Relaxed surfaces of Ni7O8 (Fm-3m)

Miller indices refer to the conventional cell with roughly a = 8.3 Å. A slab's termination, or an adsorbate's site, needn't be the most stable one. Unless it was free, the lattice is the bulk crystal's, which may come from another functional.

A (100) slab (21 Ni and 24 O atoms), relaxed in r2SCAN+rVV10+U with the first 15 atoms held:
45
Lattice="5.8451 0 0 0 5.851 0 0 0 24.5127" pbc="T T F"
O 2.926 2.926 11.125
O 2.925 0 11.32
Ni 1.464 1.463 11.32
Ni 4.387 1.463 11.32
O 0.003 2.926 11.32
Ni 1.464 4.388 11.32
Ni 4.387 4.388 11.32
O 0.002 0 11.514
Ni 0 0 13.387
Ni 2.923 0 13.387
O 1.324 1.325 13.387
O 4.521 1.325 13.387
Ni 0 2.926 13.387
O 1.324 4.526 13.387
O 4.521 4.526 13.387
O 0.011 0 6.958
O 2.936 0 7.201
Ni 1.424 1.414 7.234
Ni 4.448 1.416 7.236
O 0.012 2.926 7.199
Ni 1.424 4.437 7.234
Ni 4.448 4.435 7.236
O 2.933 2.926 7.347
Ni 2.928 0 9.246
Ni 0.006 2.926 9.248
Ni 2.929 2.926 9.242
O 1.606 1.604 9.257
O 4.25 1.603 9.258
O 1.606 4.247 9.257
O 4.25 4.248 9.258
O 5.843 0 15.256
O 2.921 0 15.457
Ni 1.448 1.453 15.465
Ni 4.392 1.453 15.466
O 5.843 2.926 15.456
Ni 1.448 4.398 15.465
Ni 4.392 4.398 15.466
O 2.919 2.926 15.608
Ni 2.915 2.926 17.418
Ni 2.913 0 17.524
O 1.612 1.622 17.496
O 4.218 1.621 17.496
Ni 5.836 2.926 17.524
O 1.612 4.229 17.496
O 4.218 4.23 17.496

A (211) slab (49 Ni and 56 O atoms, net moment 8 μB), relaxed in r2SCAN+rVV10+U:
105
Lattice="5.851 0 0 0 14.3296 0 0 0 25.7874" pbc="T T F"
Ni 4.408 9.782 7.225
O 1.435 13.292 7.202
O 4.405 13.189 7.291
Ni 4.672 2.654 7.454
O 5.77 4.102 7.57
Ni 2.903 14.244 7.849
O 3.014 3.57 7.925
Ni 0.023 14.276 7.892
O 0.027 10.68 7.975
O 3.088 10.876 7.963
Ni 0.105 7.258 8.061
O 4.39 8.282 8.441
O 4.358 1.062 8.464
O 1.516 0.969 8.566
Ni 1.445 4.602 8.618
Ni 1.514 11.908 8.638
Ni 4.348 4.808 8.723
Ni 4.403 11.979 8.745
O 1.371 8.419 8.796
Ni 2.833 2.368 9.482
O 5.839 5.984 9.501
Ni 0.042 9.58 9.494
Ni 2.894 9.566 9.488
O 5.782 13.086 9.55
O 2.927 13.197 9.532
O 2.872 5.845 9.664
O 4.524 10.682 10.211
Ni 4.347 7.185 10.338
O 1.56 3.693 10.441
Ni 1.447 7.173 10.41
O 1.441 10.722 10.352
Ni 1.468 14.293 10.372
Ni 4.362 14.317 10.39
O 4.23 3.696 10.452
O 5.796 8.472 11.037
O 2.906 1.209 11.178
Ni 2.897 4.772 11.204
Ni 5.83 4.78 11.22
O 2.93 8.366 11.194
Ni 0.031 11.92 11.216
O 5.838 1.073 11.355
Ni 1.444 2.384 12.049
Ni 4.371 2.386 12.044
O 1.579 5.852 11.984
O 4.226 5.862 11.957
Ni 1.452 9.571 12.022
Ni 4.369 9.566 12.042
O 1.315 13.25 12.149
O 4.514 13.241 12.147
O 2.911 3.695 12.728
Ni 2.914 0 12.894
Ni 5.838 0 12.894
O 5.83 3.588 12.887
Ni 2.916 7.165 12.894
O 5.83 10.742 12.9
O 2.911 10.635 13.06
O 1.315 1.08 13.638
O 4.514 1.088 13.64
Ni 4.369 4.764 13.745
Ni 1.444 11.946 13.739
Ni 4.371 11.944 13.744
Ni 1.452 4.759 13.765
O 1.579 8.478 13.804
O 4.226 8.468 13.83
O 5.838 13.256 14.433
Ni 0.031 2.41 14.571
O 2.93 5.963 14.594
Ni 5.83 9.55 14.567
Ni 2.897 9.557 14.583
O 2.906 13.12 14.61
O 5.796 5.858 14.75
O 1.56 10.636 15.347
O 4.23 10.634 15.335
Ni 1.468 0.037 15.415
Ni 4.362 0.013 15.398
O 1.441 3.607 15.435
Ni 4.347 7.145 15.45
Ni 1.447 7.157 15.378
O 4.524 3.648 15.577
O 2.872 8.485 16.123
O 5.782 1.243 16.238
O 2.927 1.132 16.255
Ni 0.042 4.749 16.294
Ni 2.894 4.763 16.299
O 5.839 8.345 16.287
Ni 2.833 11.961 16.305
Ni 4.403 2.351 17.043
O 1.371 5.911 16.991
Ni 1.514 2.421 17.15
Ni 4.348 9.522 17.065
Ni 1.445 9.728 17.169
O 1.516 13.361 17.222
O 4.39 6.048 17.347
O 4.358 13.267 17.323
Ni 0.105 7.071 17.726
O 3.088 3.454 17.824
O 0.027 3.65 17.812
Ni 0.023 0.053 17.895
Ni 2.903 0.086 17.939
O 3.014 10.759 17.863
O 5.77 10.227 18.217
Ni 4.672 11.676 18.333
O 4.405 1.141 18.496
O 1.435 1.038 18.586
Ni 4.408 4.548 18.562

A (210) slab (42 Ni and 48 O atoms, net moment 0.1 μB), relaxed in r2SCAN+rVV10+U with the first 32 atoms held:
90
Lattice="8.2704 0 0 4.131 9.2504 0 0 0 24.4078" pbc="T T F"
O 8.272 3.876 10.023
O 4.138 1.013 10.687
Ni 2.07 0.926 10.861
Ni 6.205 0.926 10.861
O 6.397 5.551 10.861
Ni 8.27 5.551 10.861
O 10.144 5.551 10.861
O 8.272 0.839 11.035
O 8.269 7.227 11.698
O 2.067 2.776 11.785
Ni 4.135 2.776 11.785
O 6.203 2.776 11.786
Ni 8.27 2.776 11.785
Ni 6.201 7.401 11.785
Ni 10.336 7.401 11.785
O 4.133 7.575 11.872
O 8.269 4.712 12.536
Ni 0 0 12.71
O 1.873 0 12.71
O 6.397 0 12.709
Ni 2.066 4.625 12.71
Ni 6.201 4.625 12.71
O 4.133 4.538 12.883
O 8.269 1.675 13.547
Ni 2.066 1.85 13.634
Ni 6.201 1.85 13.634
Ni 4.131 6.475 13.634
O 6.198 6.475 13.634
Ni 8.266 6.475 13.634
O 10.334 6.475 13.634
O 4.133 2.024 13.721
O 4.129 8.411 14.384
O 8.287 3.093 6.972
O 5.874 7.573 7.239
O 4.165 2.749 7.336
Ni 1.899 2.846 7.293
Ni 6.41 2.85 7.29
Ni 4.08 7.586 7.306
O 10.501 7.645 7.299
Ni 6.19 0.012 8.137
O 8.097 0.012 8.121
O 2.09 4.609 8.136
O 6.193 4.601 8.146
Ni 8.275 4.658 8.105
Ni 6.288 9.221 8.087
O 4.231 0.13 8.208
Ni 4.146 4.579 8.151
O 4.109 6.48 8.849
O 2.298 1.796 8.939
O 6.032 1.774 8.941
Ni 6.188 6.478 8.929
Ni 4.161 1.833 8.964
Ni 10.32 6.47 8.958
O 8.261 6.391 9.18
O 4.146 3.491 9.862
Ni 2.077 3.709 9.948
Ni 4.124 8.323 9.932
O 6.186 8.344 9.928
Ni 6.208 3.723 9.959
Ni 8.268 8.323 9.951
O 10.334 8.335 9.961
O 2.261 3.693 14.534
O 6 3.693 14.535
Ni 6.226 8.322 14.533
Ni 10.303 8.32 14.534
Ni 4.13 3.694 14.55
O 8.267 8.304 14.576
O 4.129 5.375 15.399
O 2.059 0.949 15.545
Ni 4.13 0.9 15.486
O 6.208 0.946 15.541
Ni 8.27 0.905 15.51
Ni 6.188 5.578 15.55
Ni 10.337 5.579 15.548
O 8.264 5.715 15.626
O 4.123 2.836 16.236
Ni 1.993 2.816 16.344
Ni 6.282 2.818 16.34
O 6.399 7.42 16.362
Ni 8.262 7.443 16.386
O 10.124 7.415 16.368
O 8.277 2.665 16.618
Ni 8.248 4.503 17.187
Ni 4.121 4.562 17.23
Ni 6.098 9.086 17.214
O 8.259 9.104 17.246
Ni 10.412 9.096 17.215
O 8.258 0.047 17.303
O 2.074 4.525 17.275
O 6.172 4.525 17.278

A (100) slab (35 Ni and 40 O atoms), relaxed in r2SCAN+rVV10+U with the first 30 atoms held:
75
Lattice="5.8451 0 0 0 5.851 0 0 0 32.7831" pbc="T T F"
Ni 0 0 13.387
Ni 2.923 0 13.387
O 1.324 1.325 13.387
O 4.521 1.325 13.387
Ni 0 2.926 13.387
O 1.324 4.526 13.387
O 4.521 4.526 13.387
O 5.843 0 15.26
O 2.92 0 15.455
Ni 1.458 1.463 15.455
Ni 4.381 1.463 15.455
O 5.842 2.926 15.455
Ni 1.458 4.388 15.455
Ni 4.381 4.388 15.455
O 2.919 2.926 15.649
Ni 2.917 0 17.523
O 1.593 1.6 17.522
O 4.241 1.6 17.523
Ni 2.917 2.926 17.523
Ni 5.839 2.926 17.523
O 1.593 4.251 17.522
O 4.241 4.251 17.523
O 2.914 2.926 19.396
O 2.913 0 19.59
Ni 1.452 1.463 19.59
Ni 4.375 1.463 19.59
O 5.837 2.926 19.59
Ni 1.452 4.388 19.59
Ni 4.375 4.388 19.59
O 5.836 0 19.785
O 0.012 0 6.955
O 2.935 0 7.2
Ni 1.424 1.414 7.231
Ni 4.448 1.416 7.233
O 0.012 2.926 7.199
Ni 1.424 4.437 7.231
Ni 4.448 4.435 7.233
O 2.933 2.926 7.342
Ni 2.927 0 9.245
Ni 0.006 2.926 9.247
Ni 2.928 2.926 9.238
O 1.606 1.603 9.255
O 4.25 1.602 9.256
O 1.606 4.248 9.255
O 4.25 4.249 9.256
O 2.926 2.926 11.115
O 2.925 0 11.321
Ni 1.464 1.463 11.319
Ni 4.386 1.463 11.319
O 0.003 2.926 11.322
Ni 1.464 4.388 11.319
Ni 4.386 4.388 11.319
O 0.002 0 11.514
Ni 2.911 0 21.66
Ni 5.833 0 21.657
O 1.312 1.325 21.659
O 4.51 1.325 21.658
Ni 5.833 2.926 21.659
O 1.312 4.526 21.659
O 4.51 4.526 21.658
O 5.831 0 23.525
O 2.909 0 23.728
Ni 1.436 1.453 23.737
Ni 4.38 1.453 23.737
O 5.831 2.926 23.728
Ni 1.436 4.398 23.737
Ni 4.38 4.398 23.737
O 2.907 2.926 23.879
Ni 2.903 2.926 25.69
Ni 2.901 0 25.795
O 1.6 1.622 25.768
O 4.206 1.621 25.767
Ni 5.824 2.926 25.796
O 1.6 4.229 25.768
O 4.206 4.23 25.767
